Relaxed structures: R32 Ni3S2(01-12) on P6222 NbGe2(10-10)

3 cells of Ni3S2(01-12) on 2 of NbGe2(10-10), with [2-201] along [0001]; the film is strained by +0.8% and −2.5% in the plane and +1.0% along its normal. The learned potential PET-MAD placed the film on the substrate, for up to three pairs of terminations. DFT then relaxed up to 6 Å on each side of the interface, with the rest of the substrate held and the rest of the film rigid, and the same atoms of each slab alone.

The interface (36 Ge, 18 Nb, 45 Ni and 30 S atoms), relaxed in r2SCAN+rVV10:
129
Lattice="0 6.7684 0 -9.9138 0 0 0 0 40.32" pbc="T T F"
Ge -8.887 0.1 7.107
Ge -3.93 0.1 7.107
Ge -5.978 4.42 7.105
Ge -1.022 4.42 7.105
Ge -7.427 2.259 7.747
Ge -2.47 2.259 7.747
Nb -6.237 0.01 8.515
Nb -1.28 0.01 8.515
Nb -8.629 4.504 8.514
Nb -3.672 4.504 8.514
Ge -9.91 2.255 8.99
Ge -4.953 2.255 8.99
Ge -8.691 0.018 9.887
Ge -3.734 0.018 9.887
Ge -6.177 4.491 9.888
Ge -1.22 4.491 9.888
Nb -7.437 2.256 10.672
Nb -2.48 2.256 10.672
Ge -8.705 4.512 11.304
Ge -3.748 4.512 11.304
Ge -6.161 6.767 11.306
Ge -1.204 6.767 11.306
Ge -4.957 2.255 11.978
Ge -0.001 2.255 11.978
Nb -8.675 0 12.764
Nb -3.718 0 12.764
Nb -6.196 4.512 12.764
Nb -1.239 4.512 12.764
Ge -7.435 2.256 13.509
Ge -2.478 2.256 13.509
Ge -6.22 0.001 14.214
Ge -8.656 4.509 14.205
Ge -3.692 4.514 14.199
Ge -1.255 6.767 14.214
Nb -9.904 2.254 14.92
Nb -4.959 2.26 14.902
Ge -8.617 0.007 15.614
Ge -3.68 0.027 15.604
Ge -6.26 4.522 15.602
Ge -1.269 4.513 15.63
Ge -7.434 2.231 16.338
Ge -2.479 2.254 16.294
Nb -1.21 0.046 17.048
Nb -8.676 4.473 16.985
Nb -3.769 4.505 16.957
Nb -6.157 0.018 17.099
Ge -4.986 2.379 17.769
Ge -9.907 2.303 17.864
Ge -8.626 6.606 18.444
Ge -6.315 4.572 18.484
Ge -1.619 4.651 18.475
Ge -3.531 6.592 18.475
Nb -2.456 2.18 19.161
Nb -7.454 2.294 19.244
Ni -4.895 1.214 19.708
Ni -9.89 3.814 19.778
Ni -9.898 1.126 19.909
Ni -6.786 6.551 19.864
Ni -3.019 6.572 20.731
Ni -6.174 4.265 20.762
S -8.221 3.708 21.215
S -1.645 1.443 21.306
S -4.759 2.707 21.265
S -1.601 4.886 21.293
S -5.031 6.023 21.31
S -8.305 0.425 21.354
Ni -6.164 1.032 21.928
Ni -9.49 5.42 21.901
Ni -2.779 3.203 21.953
Ni -8.211 2.121 22.749
Ni -4.875 4.393 22.808
Ni -1.585 6.587 22.78
Ni -4.449 2.045 23.426
Ni -1.156 4.274 23.476
Ni -7.787 6.56 23.474
S -6.497 1.512 24.126
S -9.825 6.007 24.143
S -3.19 0.376 24.202
S -9.79 2.625 24.196
S -3.2 3.765 24.157
S -6.501 4.894 24.206
Ni -1.113 0.938 24.905
Ni -7.726 3.203 24.895
Ni -4.42 5.46 24.916
Ni -3.212 2.113 25.615
Ni -9.821 4.369 25.615
Ni -6.517 6.625 25.615
Ni -9.389 2.048 26.354
Ni -6.084 4.304 26.354
Ni -2.779 6.56 26.354
S -1.535 1.527 27.028
S -8.144 3.783 27.028
S -4.84 6.039 27.028
S -8.112 0.397 27.078
S -4.808 2.654 27.078
S -1.503 4.91 27.078
Ni -6.052 0.964 27.771
Ni -2.748 3.22 27.771
Ni -9.357 5.477 27.771
Ni -8.128 2.138 28.51
Ni -4.824 4.394 28.51
Ni -1.519 6.65 28.51
Ni -4.401 2.057 29.227
Ni -1.097 4.313 29.227
Ni -7.706 6.569 29.227
S -6.459 1.535 29.895
S -3.155 3.792 29.895
S -9.764 6.048 29.895
S -3.101 0.415 29.969
S -9.71 2.671 29.969
S -6.405 4.927 29.969
Ni -1.027 0.992 30.692
Ni -7.636 3.248 30.692
Ni -4.331 5.505 30.692
Ni -3.161 2.117 31.362
Ni -9.77 4.373 31.362
Ni -6.466 6.629 31.362
Ni -9.244 2.091 32.213
Ni -5.939 4.347 32.213
Ni -2.635 6.603 32.213
S -1.464 1.636 32.755
S -8.073 3.892 32.755
S -4.768 6.148 32.755
S -7.849 0.596 32.996
S -4.544 2.852 32.996
S -1.239 5.108 32.996
Ni -5.789 1.193 33.252
Ni -2.484 3.449 33.252
Ni -9.093 5.706 33.252

The strained slab of R32 Ni3S2(01-12) alone (45 Ni and 30 S atoms), relaxed in r2SCAN+rVV10:
75
Lattice="0 6.7684 0 -9.9138 0 0 0 0 26.88" pbc="T T F"
S -4.488 6.031 6.645
Ni -6.295 0.225 6.954
Ni -2.459 6.371 7.265
Ni -4.053 1.265 7.592
Ni -6.026 4.752 7.657
Ni -9.913 0.793 7.765
S -8.081 3.78 8.019
S -1.896 1.492 8.103
S -7.95 0.329 8.196
Ni -0.269 3.141 8.225
S -1.47 4.865 8.214
S -4.99 3.01 8.264
Ni -9.289 5.415 8.787
Ni -2.835 3.249 8.877
Ni -6.111 1.323 9.01
Ni -8.289 2.169 9.544
Ni -1.496 6.644 9.645
Ni -4.809 4.442 9.801
Ni -7.673 6.626 10.349
Ni -1.074 4.333 10.404
Ni -4.387 2.09 10.483
S -3.109 0.41 11.123
S -6.462 1.574 11.119
S -9.742 2.658 11.133
S -3.116 3.827 11.109
S -6.415 4.957 11.136
S -9.731 6.061 11.075
Ni -1.052 0.97 11.825
Ni -7.68 3.25 11.799
Ni -4.335 5.52 11.867
Ni -3.138 2.155 12.554
Ni -9.747 4.411 12.554
Ni -6.443 6.668 12.554
Ni -9.314 2.091 13.293
Ni -6.01 4.347 13.293
Ni -2.705 6.603 13.293
S -8.038 0.44 14.016
S -1.461 1.569 13.966
S -4.734 2.696 14.016
S -8.07 3.826 13.966
S -1.429 4.952 14.016
S -4.766 6.082 13.966
Ni -5.978 1.007 14.709
Ni -2.673 3.263 14.709
Ni -9.283 5.519 14.709
Ni -8.054 2.181 15.448
Ni -4.749 4.437 15.448
Ni -1.445 6.693 15.448
Ni -4.327 2.1 16.165
Ni -1.022 4.356 16.165
Ni -7.632 6.612 16.165
S -6.385 1.578 16.834
S -3.08 3.834 16.834
S -9.69 6.09 16.834
S -3.027 0.458 16.907
S -9.636 2.714 16.907
S -6.331 4.97 16.907
Ni -0.952 1.035 17.631
Ni -7.562 3.291 17.631
Ni -4.257 5.547 17.631
Ni -3.087 2.159 18.301
Ni -9.696 4.415 18.301
Ni -6.392 6.671 18.301
Ni -9.17 2.134 19.151
Ni -5.865 4.39 19.151
Ni -2.56 6.646 19.151
S -1.39 1.678 19.694
S -7.999 3.935 19.694
S -4.694 6.191 19.694
S -7.774 0.638 19.934
S -4.47 2.894 19.934
S -1.165 5.151 19.934
Ni -5.715 1.236 20.191
Ni -2.41 3.492 20.191
Ni -9.019 5.748 20.191

The interface (36 Ge, 18 Nb, 45 Ni and 30 S atoms), relaxed in r2SCAN+rVV10:
129
Lattice="0 6.7684 0 -9.9138 0 0 0 0 40.32" pbc="T T F"
Nb -4.961 2.248 7.063
Nb -0.004 2.248 7.063
Ge -6.001 4.645 7.283
Ge -1.044 4.645 7.283
Ge -8.852 6.633 7.283
Ge -3.895 6.633 7.283
Ge -7.437 2.259 7.981
Ge -2.48 2.259 7.981
Nb -6.181 0.025 8.887
Nb -1.224 0.025 8.887
Nb -8.687 4.49 8.892
Nb -3.73 4.49 8.892
Ge -9.911 2.255 9.705
Ge -4.954 2.255 9.705
Ge -8.665 0.015 10.229
Ge -3.708 0.015 10.229
Ge -6.204 4.495 10.23
Ge -1.248 4.495 10.23
Nb -7.438 2.256 11.034
Nb -2.481 2.256 11.034
Ge -8.701 4.533 11.697
Ge -3.744 4.533 11.697
Ge -6.165 6.748 11.699
Ge -1.208 6.748 11.699
Ge -4.957 2.256 12.414
Ge 0 2.256 12.414
Nb -8.675 0 13.159
Nb -3.718 0 13.159
Nb -6.196 4.512 13.159
Nb -1.239 4.512 13.159
Ge -7.443 2.263 13.901
Ge -2.474 2.258 13.872
Ge -6.217 0.007 14.611
Ge -8.675 4.519 14.603
Ge -3.688 4.524 14.607
Ge -1.268 6.756 14.63
Nb -4.953 2.283 15.257
Nb -0.016 2.269 15.309
Ge -8.639 0.031 15.973
Ge -3.685 0.018 16.014
Ge -6.261 4.509 16.03
Ge -1.286 4.52 16.118
Ge -2.486 2.278 16.618
Ge -7.458 2.266 16.664
Nb -6.167 0.047 17.434
Nb -8.728 4.545 17.427
Nb -3.849 4.501 17.444
Nb -1.148 0.028 17.49
Ge -4.995 2.261 18.209
Ge -0.097 2.376 18.366
Ge -8.53 0.231 18.695
Ge -3.503 0.185 18.725
Ge -6.449 4.444 18.806
Ni -2.509 2.309 19.021
Ge -1.817 4.602 19.197
Ni -8.307 3.425 19.86
Ni -4.942 5.714 19.886
Ni -9.844 5.615 20.042
Ni -4.557 3.314 20.32
Ni -7.801 1.045 20.701
S -6.545 2.792 21.212
S -3.296 5.059 21.22
S -3.199 1.821 21.25
S -9.806 0.572 21.411
S -9.726 3.876 21.405
S -6.45 6.228 21.383
Ni -1.166 2.251 21.91
Ni -4.357 0.068 21.978
Ni -7.683 4.495 22.054
Ni -3.194 3.448 22.709
Ni -9.786 5.653 22.739
Ni -6.451 1.197 22.771
Ni -2.741 1.13 23.464
Ni -9.37 3.347 23.504
Ni -6.035 5.639 23.483
S -4.772 0.596 24.153
S -8.071 1.701 24.216
S -1.522 2.835 24.152
S -4.779 3.968 24.194
S -8.098 5.09 24.179
S -1.482 6.211 24.194
Ni -9.328 0.014 24.895
Ni -6.007 2.279 24.91
Ni -2.718 4.524 24.895
Ni -1.495 1.178 25.622
Ni -8.104 3.434 25.622
Ni -4.8 5.69 25.622
Ni -7.672 1.113 26.361
Ni -4.367 3.369 26.361
Ni -1.062 5.625 26.361
S -9.732 0.592 27.034
S -6.427 2.848 27.034
S -3.123 5.104 27.034
S -3.091 1.718 27.084
S -9.7 3.975 27.084
S -6.396 6.231 27.084
Ni -4.335 0.029 27.778
Ni -1.031 2.286 27.778
Ni -7.64 4.542 27.778
Ni -6.411 1.203 28.517
Ni -3.107 3.459 28.517
Ni -9.716 5.715 28.517
Ni -2.684 1.122 29.233
Ni -9.293 3.378 29.233
Ni -5.989 5.635 29.233
S -4.742 0.601 29.902
S -1.438 2.857 29.902
S -8.047 5.113 29.902
S -7.993 1.736 29.975
S -4.689 3.992 29.975
S -1.384 6.248 29.975
Ni -9.223 0.057 30.699
Ni -5.919 2.314 30.699
Ni -2.614 4.57 30.699
Ni -1.444 1.182 31.369
Ni -8.053 3.438 31.369
Ni -4.749 5.694 31.369
Ni -7.527 1.156 32.219
Ni -4.222 3.412 32.219
Ni -0.918 5.668 32.219
S -9.661 0.701 32.762
S -6.356 2.957 32.762
S -3.052 5.213 32.762
S -2.827 1.917 33.002
S -9.436 4.173 33.002
S -6.132 6.429 33.002
Ni -4.072 0.258 33.259
Ni -0.767 2.514 33.259
Ni -7.376 4.771 33.259

The interface (36 Ge, 18 Nb, 45 Ni and 30 S atoms), relaxed in r2SCAN+rVV10:
129
Lattice="0 6.7684 0 -9.9138 0 0 0 0 40.32" pbc="T T F"
Ge -8.887 0.1 6.885
Ge -3.93 0.1 6.885
Ge -5.978 4.42 6.884
Ge -1.022 4.42 6.884
Ge -7.427 2.259 7.525
Ge -2.47 2.259 7.525
Nb -6.237 0.01 8.293
Nb -1.28 0.01 8.293
Nb -8.629 4.504 8.292
Nb -3.672 4.504 8.292
Ge -9.91 2.255 8.768
Ge -4.953 2.255 8.768
Ge -8.691 0.018 9.666
Ge -3.734 0.018 9.666
Ge -6.177 4.491 9.666
Ge -1.22 4.491 9.666
Nb -7.437 2.256 10.451
Nb -2.48 2.256 10.451
Ge -8.705 4.512 11.082
Ge -3.748 4.512 11.082
Ge -6.161 6.767 11.084
Ge -1.204 6.767 11.084
Ge -4.957 2.255 11.756
Ge -0.001 2.255 11.756
Nb -8.675 0 12.542
Nb -3.718 0 12.542
Nb -6.196 4.512 12.542
Nb -1.239 4.512 12.542
Ge -7.435 2.256 13.287
Ge -2.478 2.256 13.287
Ge -8.66 4.519 13.989
Ge -3.697 4.518 13.987
Ge -6.234 6.763 14.002
Ge -1.263 6.761 13.984
Nb -4.964 2.267 14.675
Nb -0.003 2.256 14.683
Ge -8.669 0.003 15.434
Ge -3.696 0.017 15.368
Ge -6.244 4.502 15.395
Ge -1.284 4.512 15.423
Ge -2.511 2.277 16.037
Ge -7.436 2.236 16.091
Nb -6.141 0.02 16.816
Nb -1.252 0.045 16.823
Nb -8.737 4.473 16.823
Nb -3.748 4.49 16.793
Ge -0.023 2.24 17.591
Ge -5.003 2.32 17.834
Ge -3.644 0.053 18.108
Ge -6.383 4.597 18.188
Ge -1.311 4.682 18.336
Ge -8.537 6.666 18.325
Nb -2.436 2.368 18.837
Nb -7.511 2.303 18.936
Ni -8.943 4.67 19.718
Ni -2.052 6.587 19.798
Ni -5.166 2.417 20.283
S -0.091 2.844 20.598
S -6.779 4.055 20.66
S -6.57 0.75 20.775
S -3.424 5.08 20.762
S -0.06 6.308 20.777
S -3.266 1.676 20.943
Ni -8.706 1.228 21.328
Ni -2.104 3.413 21.444
Ni -5.466 5.686 21.382
Ni -0.032 4.572 22.108
Ni -6.694 2.382 22.229
Ni -3.338 6.735 22.229
Ni -7.117 0.02 22.891
Ni -0.463 2.265 22.866
Ni -3.817 4.478 22.919
S -8.368 1.735 23.585
S -1.729 3.966 23.574
S -8.367 5.105 23.619
S -5.071 6.212 23.579
S -1.747 0.582 23.651
S -5.082 2.827 23.658
Ni -3.841 1.127 24.336
Ni -0.512 5.653 24.303
Ni -7.151 3.419 24.352
Ni -8.358 0.065 25.043
Ni -1.74 2.312 25.038
Ni -5.054 4.575 25.055
Ni -5.476 2.253 25.789
Ni -8.78 4.509 25.789
Ni -2.171 6.765 25.789
S -6.752 0.602 26.513
S -3.415 1.732 26.463
S -0.143 2.858 26.513
S -6.72 3.988 26.463
S -3.447 5.114 26.513
S -0.111 6.244 26.463
Ni -8.812 1.169 27.206
Ni -2.203 3.425 27.206
Ni -5.507 5.681 27.206
Ni -3.423 0.083 27.937
Ni -6.727 2.339 27.937
Ni -0.118 4.596 27.937
Ni -7.152 0.013 28.664
Ni -0.542 2.269 28.664
Ni -3.847 4.526 28.664
S -8.402 1.743 29.343
S -1.793 4 29.343
S -5.097 6.256 29.343
S -1.844 0.629 29.395
S -5.148 2.885 29.395
S -8.453 5.141 29.395
Ni -3.913 1.203 30.096
Ni -7.217 3.459 30.096
Ni -0.608 5.715 30.096
Ni -8.387 0.085 30.803
Ni -1.778 2.341 30.803
Ni -5.083 4.598 30.803
Ni -2.285 0.044 31.563
Ni -5.59 2.3 31.563
Ni -8.894 4.556 31.563
S -3.517 1.87 32.173
S -6.821 4.126 32.173
S -0.212 6.382 32.173
S -6.931 0.701 32.496
S -0.322 2.957 32.496
S -3.626 5.213 32.496
Ni -9.012 1.274 32.808
Ni -2.402 3.53 32.808
Ni -5.707 5.786 32.808
Ni -3.835 0.297 33.45
Ni -7.14 2.553 33.45
Ni -0.53 4.809 33.45

The strained slab of R32 Ni3S2(01-12) alone (45 Ni and 30 S atoms), relaxed in r2SCAN+rVV10:
75
Lattice="0 6.7684 0 -9.9138 0 0 0 0 26.88" pbc="T T F"
S -2.842 1.5 6.992
S -6.147 3.756 6.992
S -9.451 6.013 6.992
S -6.582 0.642 7.305
Ni -4.876 1.966 7.34
S -9.886 2.898 7.306
Ni -8.18 4.224 7.341
S -3.277 5.154 7.305
Ni -1.572 6.478 7.34
Ni -8.73 1.108 7.865
Ni -2.121 3.364 7.865
Ni -5.426 5.62 7.865
Ni -3.477 0.15 8.709
Ni -6.781 2.406 8.709
Ni -0.172 4.663 8.709
Ni -0.535 2.253 9.383
Ni -3.84 4.509 9.383
Ni -7.144 6.765 9.383
S -8.412 1.733 10.102
S -1.803 3.989 10.102
S -5.107 6.245 10.102
S -1.851 0.611 10.176
S -5.156 2.867 10.176
S -8.46 5.123 10.176
Ni -3.916 1.186 10.87
Ni -7.22 3.442 10.87
Ni -0.611 5.698 10.87
Ni -8.4 0.087 11.567
Ni -1.791 2.343 11.567
Ni -5.095 4.599 11.567
Ni -2.236 0.031 12.321
Ni -5.541 2.287 12.321
Ni -8.845 4.543 12.321
S -6.817 0.636 13.044
S -3.48 1.766 12.994
S -0.208 2.893 13.044
S -6.785 4.022 12.994
S -3.512 5.149 13.044
S -0.176 6.278 12.994
Ni -8.877 1.203 13.738
Ni -2.268 3.46 13.738
Ni -5.572 5.716 13.738
Ni -3.488 0.117 14.468
Ni -6.792 2.374 14.468
Ni -0.183 4.63 14.468
Ni -7.217 0.048 15.196
Ni -0.607 2.304 15.196
Ni -3.912 4.56 15.196
S -1.909 0.663 15.927
S -8.467 1.778 15.875
S -5.213 2.919 15.927
S -1.858 4.034 15.875
S -8.518 5.176 15.927
S -5.162 6.29 15.875
Ni -3.978 1.237 16.628
Ni -7.282 3.493 16.628
Ni -0.673 5.749 16.628
Ni -8.452 0.12 17.335
Ni -1.843 2.376 17.335
Ni -5.148 4.632 17.335
Ni -2.35 0.078 18.095
Ni -5.655 2.334 18.095
Ni -8.959 4.59 18.095
S -3.582 1.904 18.705
S -6.886 4.16 18.705
S -0.277 6.416 18.705
S -6.996 0.735 19.028
S -0.387 2.991 19.028
S -3.691 5.248 19.028
Ni -9.077 1.308 19.34
Ni -2.467 3.565 19.34
Ni -5.772 5.821 19.34
Ni -3.9 0.331 19.982
Ni -7.205 2.587 19.982
Ni -0.595 4.844 19.982
